Relaxed structures: R-3m Bi2Te2S(0001) on R-3m KPrS2(0001)

2 cells of Bi2Te2S(0001) on 2 of KPrS2(0001), with [1-210] along [1-210]; the film is strained by −1.2% and −1.2% in the plane and +1.2% along its normal. The learned potential PET-MAD placed the film on the substrate, for up to three pairs of terminations. DFT then relaxed up to 6 Å on each side of the interface, with the rest of the substrate held and the rest of the film rigid, and the same atoms of each slab alone.

The interface (12 Bi, 6 K, 6 Pr, 18 S and 12 Te atoms), relaxed in r2SCAN+rVV10:
54
Lattice="4.2073 0 0 0 7.2872 0 0 0 64.8" pbc="T T F"
K 2.101 3.674 6.535
S 4.205 2.463 8.299
S 2.102 6.048 8.365
Pr 2.1 1.196 9.858
Pr 4.202 4.875 9.941
S 4.205 0.03 11.47
S 2.102 3.614 11.475
K 0 2.429 13.541
K 2.104 6.073 13.541
S 2.104 1.214 15.643
S 0 4.858 15.643
Pr 0 0 17.191
Pr 2.104 3.644 17.191
S 0 2.429 18.738
S 2.104 6.073 18.738
K 2.104 1.214 20.84
K 0 4.858 20.84
S 2.103 3.666 22.915
S 0 7.26 22.927
Pr 0 2.407 24.441
Pr 2.103 6.095 24.517
S 2.103 1.234 25.986
S 0 4.832 26.036
K 2.103 3.604 27.804
Te 0 2.425 30.538
Te 2.104 6.114 30.492
Bi 2.104 3.687 32.311
Bi 0 7.276 32.324
S 2.104 1.22 34.062
S 0 4.869 34.057
Bi 0.001 2.433 35.831
Bi 2.105 6.076 35.831
Te 4.207 0.004 37.634
Te 2.103 3.648 37.634
Te 2.11 1.22 40.846
Te 0.006 4.864 40.846
Bi 0.007 2.432 42.646
Bi 2.111 6.076 42.646
S 0.003 0.005 44.397
S 2.107 3.649 44.397
Bi 2.105 1.218 46.15
Bi 0.001 4.862 46.15
Te 4.207 2.433 47.953
Te 2.103 6.077 47.953
Te 0.006 0.006 51.165
Te 2.11 3.65 51.165
Bi 2.111 1.218 52.965
Bi 0.007 4.862 52.965
S 0.009 2.437 54.71
S 2.112 6.08 54.71
Bi 0.006 0.008 56.477
Bi 2.109 3.652 56.477
Te 2.108 1.222 58.276
Te 0.005 4.865 58.276

The strained slab of R-3m Bi2Te2S(0001) alone (12 Bi, 6 S and 12 Te atoms), relaxed in r2SCAN+rVV10:
30
Lattice="4.2073 0 0 0 7.2872 0 0 0 40.96" pbc="T T F"
Te 0.002 2.436 6.604
Te 2.106 6.08 6.604
Bi 0 0.009 8.4
Bi 2.105 3.653 8.4
S 2.101 1.22 10.163
S 4.206 4.863 10.163
Bi 4.204 2.432 11.912
Bi 2.1 6.075 11.912
Te 4.202 0.003 13.715
Te 2.098 3.647 13.715
Te 2.105 1.219 16.927
Te 0.002 4.863 16.927
Bi 0.003 2.431 18.727
Bi 2.106 6.075 18.727
S 4.206 0.004 20.478
S 2.102 3.648 20.478
Bi 2.1 1.217 22.231
Bi 4.204 4.861 22.231
Te 4.202 2.432 24.034
Te 2.098 6.076 24.034
Te 0.002 0.005 27.246
Te 2.105 3.648 27.246
Bi 2.106 1.217 29.046
Bi 0.003 4.861 29.046
S 0.004 2.436 30.791
S 2.107 6.079 30.791
Bi 0.001 0.007 32.558
Bi 2.105 3.651 32.558
Te 2.104 1.22 34.356
Te 0 4.864 34.356
